Relaxed surfaces of Mg2SnO4 (Imma)

Miller indices refer to the conventional cell with roughly a = 6.0 Å, b = 6.2 Å, c = 8.6 Å. A slab's termination, or an adsorbate's site, needn't be the most stable one. Unless it was free, the lattice is the bulk crystal's, which may come from another functional.

A (110) slab (24 Mg, 48 O and 12 Sn atoms), relaxed in r2SCAN:
84
Lattice="8.5959 0 0 0 8.6717 0 0 0 27.3226" pbc="T T F"
Mg 2.456 4.031 8.03
O 2.361 6.324 8.088
O 2.027 2.123 8.214
O 6.635 2.381 8.15
O 0.204 4.243 8.154
O 4.165 8.573 8.196
Mg 2.207 0.039 8.316
Sn 8.586 2.235 8.341
O 4.379 4.429 8.306
Mg 6.59 4.387 8.328
O 6.285 6.345 8.328
Sn 4.342 6.61 8.337
O 0.165 0.197 8.35
Mg 5.471 1.064 9.142
Mg 1.011 5.593 9.364
O 2.298 4.223 10.277
O 2.033 0.027 10.362
Sn 8.572 0.013 10.39
O 0.086 2.106 10.415
Mg 2.184 2.104 10.425
Sn 4.369 4.304 10.394
O 6.391 4.406 10.385
O 4.341 6.394 10.415
Mg 6.434 6.525 10.413
O 4.291 2.214 10.463
O 8.499 6.607 10.529
O 6.549 8.619 10.47
Mg 7.445 3.2 11.537
Mg 3.137 7.538 11.52
O 2.284 2.196 12.483
O 4.252 4.197 12.481
Mg 2.145 4.273 12.548
O 6.559 6.541 12.532
O 8.555 8.554 12.508
O 4.34 0.008 12.642
Sn 4.316 2.099 12.562
O 2.013 6.338 12.631
Sn 8.582 6.463 12.606
Mg 6.449 8.628 12.569
O 6.334 2.032 12.685
O 0.041 4.356 12.66
Mg 1.171 1.004 13.658
Mg 5.469 5.32 13.664
O 2.036 4.291 14.637
O 4.338 1.967 14.662
O 0.042 6.316 14.681
Sn 4.284 8.532 14.716
O 6.311 8.658 14.691
Mg 6.443 2.05 14.775
O 8.55 2.127 14.841
O 6.582 4.128 14.839
Sn 0.018 4.224 14.76
Mg 2.152 6.367 14.754
O 4.257 6.441 14.814
O 2.261 8.454 14.791
Mg 3.147 3.123 15.786
Mg 7.435 7.457 15.803
O 4.201 8.388 16.793
O 2.093 1.918 16.937
Sn 0.071 2.019 16.928
O 8.589 4.109 16.86
O 4.384 4.217 16.908
Mg 6.482 4.22 16.898
Sn 4.274 6.31 16.933
O 2.251 6.376 16.853
Mg 2.136 8.47 16.91
O 0.043 8.601 16.908
O 6.595 2.1 17.045
O 6.331 6.296 16.96
Mg 5.309 0.73 17.958
Mg 1.173 5.259 18.18
O 0.081 1.894 19.017
Mg 2.292 1.936 18.995
Sn 4.288 4.088 18.982
O 4.462 6.126 18.972
Mg 6.505 6.285 19.007
Sn 0.044 8.385 18.985
O 1.987 8.65 18.994
O 6.325 4.201 19.109
O 8.463 6.422 19.127
O 6.659 0 19.235
O 4.502 2.081 19.169
O 2.337 3.942 19.172
Mg 6.753 2.293 19.292

A (110) slab (12 Mg, 24 O and 6 Sn atoms), relaxed in r2SCAN with the first 14 atoms held:
42
Lattice="6.1051 0 0 0.0536 6.1048 0 0 0 26.3173" pbc="T T F"
Mg 4.7 3 11.494
O 0.115 0.069 12.506
O 2.952 0.073 12.499
Sn 1.582 1.569 12.578
O 3.05 3.068 12.65
Mg 1.609 4.621 12.578
O 0.213 3.064 12.656
Mg 4.57 0.137 13.661
O 1.652 1.683 14.673
Mg 0.112 3.137 14.745
Sn 3.165 3.137 14.745
O 1.681 4.519 14.667
O 4.648 1.755 14.823
O 4.677 4.591 14.817
O 5.969 3.108 8.109
O 2.989 3.305 8.102
Mg 1.666 5.138 8.069
O 3.224 0.083 8.205
Sn 4.587 4.578 8.187
O 6 0.008 8.279
Mg 4.508 1.647 8.294
Mg 1.454 2.867 9.299
O 1.534 4.738 10.178
O 4.608 1.427 10.302
O 4.628 4.675 10.297
Sn 6.058 0.005 10.443
Mg 3.089 0.018 10.469
O 1.519 1.371 10.479
Mg 1.701 0.01 15.88
O 3.259 3.199 16.817
O 6.117 3.197 16.823
O 0.037 0.097 16.89
O 3.335 0.091 16.916
Mg 4.713 1.646 16.947
Sn 4.745 4.686 16.978
Mg 1.599 3.233 18.143
Sn 0.266 0.203 18.988
Mg 3.171 0.197 19.018
O 4.786 1.414 19.001
O 4.836 4.962 19.005
O 1.705 1.549 19.101
O 1.73 4.932 19.123

A (001) slab (12 Mg, 24 O and 6 Sn atoms), relaxed in r2SCAN with the first 14 atoms held:
42
Lattice="6.0462 0 0 0 6.2163 0 0 0 26.0674" pbc="T T F"
Sn 3.023 0 11.49
O 1.612 1.554 11.522
O 4.434 1.554 11.522
Sn 3.023 3.108 11.49
O 1.612 4.662 11.458
O 4.434 4.662 11.458
Mg 0 4.662 12.668
O 3.023 0.112 13.516
O 3.023 2.996 13.516
Mg 1.512 1.554 13.639
Mg 4.535 1.554 13.639
O 0 0.112 13.762
O 0 2.996 13.762
Mg 3.023 4.662 14.609
O 1.338 1.554 7.112
O 4.708 1.554 7.112
O 1.322 4.662 7.186
O 4.724 4.662 7.186
Sn 0 0.006 7.311
Sn 0 3.103 7.311
Mg 3.023 1.554 8.27
O 0 3.22 9.306
Mg 1.533 4.662 9.338
Mg 4.513 4.662 9.338
O 0 6.104 9.306
O 3.023 3.205 9.448
O 3.023 6.119 9.448
Mg 0 1.554 10.367
O 1.368 1.554 15.808
O 4.678 1.554 15.807
Sn 0 3.117 15.77
O 1.409 4.662 15.841
O 4.637 4.662 15.84
Sn 0 6.208 15.77
Mg 1.674 1.554 17.844
Mg 4.369 1.554 17.841
O 6.045 3.127 17.846
O 6.045 6.197 17.846
Mg 1.655 4.662 17.911
Mg 4.39 4.662 17.91
O 3.022 3.112 18.133
O 3.022 6.213 18.133

A (211) slab (16 Mg, 32 O and 8 Sn atoms), relaxed in r2SCAN with the first 22 atoms held:
56
Lattice="6.1051 0 0 -2.8867 10.2078 0 0 0 24.6957" pbc="T T F"
Sn 0 0 10.484
Mg 3.053 0 10.484
Mg 1.609 5.104 10.484
Mg -1.482 7.032 10.777
O 1.706 8.861 11.036
O -1.403 8.989 11.142
O 0.213 3.728 11.216
O 3.05 3.728 11.209
Sn 1.582 2.34 11.78
O 2.952 0.953 12.344
O 0.115 0.952 12.351
O 1.681 5.899 12.418
O -1.428 6.028 12.524
Mg 1.76 7.857 12.783
Mg 0.112 4.681 13.076
Sn 3.165 4.681 13.076
Mg -1.331 9.784 13.076
Mg 4.57 1.504 13.369
O 1.652 3.333 13.628
O 4.648 3.462 13.734
O 0.11 8.409 13.801
O 3.378 8.408 13.808
O 0.627 0.769 7.164
O -1.445 6.893 7.321
O 1.559 6.754 7.428
Mg -1.374 9.003 7.596
Mg 4.956 0.33 7.874
Sn -0.047 5.602 7.933
Mg 3.153 5.589 7.962
Mg 1.194 2.269 8.209
O 1.465 4.222 8.357
O 4.637 4.25 8.368
O 0.412 9.373 8.469
O 3.141 9.084 8.755
Sn 1.618 7.82 9.18
O 4.732 1.285 9.678
O 2.982 6.42 9.825
O 0.168 6.472 9.827
O 1.546 1.346 9.951
Mg 4.689 3.272 10.108
Sn -1.324 7.056 14.391
O 3.312 5.642 14.95
O -0.001 5.584 14.995
O 1.596 0.39 15.135
O 4.641 0.502 15.112
Mg 1.524 2.368 15.462
Mg 4.709 4.231 15.61
Mg 3.228 9.274 15.579
Mg 1.645 6.321 15.719
Sn 0.198 9.34 15.863
O -1.33 8.05 16.181
O 1.733 8.13 16.233
O 3.157 3.108 16.303
O -0.139 2.851 16.48
Sn 4.419 1.693 16.762
O 3.453 0.242 17.587

A (101) slab (24 Mg, 48 O and 12 Sn atoms), relaxed in r2SCAN:
84
Lattice="6.1051 0 0 -0.2245 10.7008 0 0 0 29.1561" pbc="T T F"
Mg 0.019 1.783 7.374
Mg 5.918 5.318 8.177
O 4.672 0.967 8.34
O 5.997 3.404 8.325
O 1.362 0.952 8.382
Mg 2.784 10.684 8.433
O 1.413 6.24 8.472
O 4.358 6.244 8.51
O 2.844 8.844 8.548
O 2.997 3.536 8.55
O -0.173 8.974 8.559
Sn 2.918 5.363 9.528
Sn 1.35 7.996 9.531
Mg 4.389 7.99 9.517
Sn 4.487 2.704 9.63
Mg 1.495 2.699 9.657
Sn 5.874 10.645 9.662
O 3.031 1.825 10.747
O 6.03 1.776 10.685
O 2.848 7.087 10.734
O 1.553 4.396 10.775
O 4.435 4.389 10.798
O -0.117 7.294 10.795
O 1.251 9.811 10.815
O 4.467 9.809 10.823
Mg -0.04 5.421 11.436
Mg 3.095 -0.001 11.534
Mg 2.963 3.586 12.088
Mg 5.909 8.888 12.088
Mg 2.813 7.086 12.735
Mg 5.98 1.729 12.759
O 1.527 2.699 13.385
O 4.353 2.694 13.379
O 2.888 5.194 13.389
O -0.108 5.358 13.438
O 1.201 8.064 13.417
O 4.463 8.065 13.409
O 5.831 10.55 13.421
O 2.827 10.696 13.495
Sn 2.994 1.771 14.578
Sn 1.405 4.452 14.559
Mg 4.466 4.453 14.556
Sn 5.934 7.121 14.578
Mg 1.297 9.789 14.6
Sn 4.359 9.791 14.597
O 2.937 3.546 15.661
O -0.068 3.693 15.736
O 1.3 6.178 15.747
O 4.563 6.178 15.739
O 5.872 8.885 15.718
O 1.634 0.848 15.777
O 4.461 0.843 15.772
O 2.876 9.048 15.767
Mg 0.008 1.813 16.397
Mg 2.95 7.157 16.421
Mg 5.959 5.355 17.068
Mg 2.801 10.656 17.068
Mg 2.893 3.543 17.622
Mg 5.804 8.821 17.72
O 1.296 4.434 18.333
O 4.513 4.432 18.341
O 2.957 1.716 18.409
O 5.88 6.948 18.361
O 2.916 7.155 18.422
O 4.211 9.846 18.382
O 1.328 9.853 18.358
O 6.062 1.766 18.471
Sn 1.5 0.838 19.526
Mg 4.493 0.843 19.499
Sn 5.994 3.598 19.494
Sn 4.414 6.247 19.625
Mg 1.374 6.253 19.64
Sn 2.846 8.88 19.628
O 2.991 0.006 20.606
O 5.936 5.269 20.597
O 2.919 5.399 20.608
O 1.405 7.999 20.646
Mg 2.979 3.559 20.723
O 4.35 8.003 20.684
O 6.096 0.138 20.832
O 1.316 2.575 20.816
O 4.626 2.59 20.774
Mg -0.154 8.925 20.979
Mg 5.969 1.758 21.782
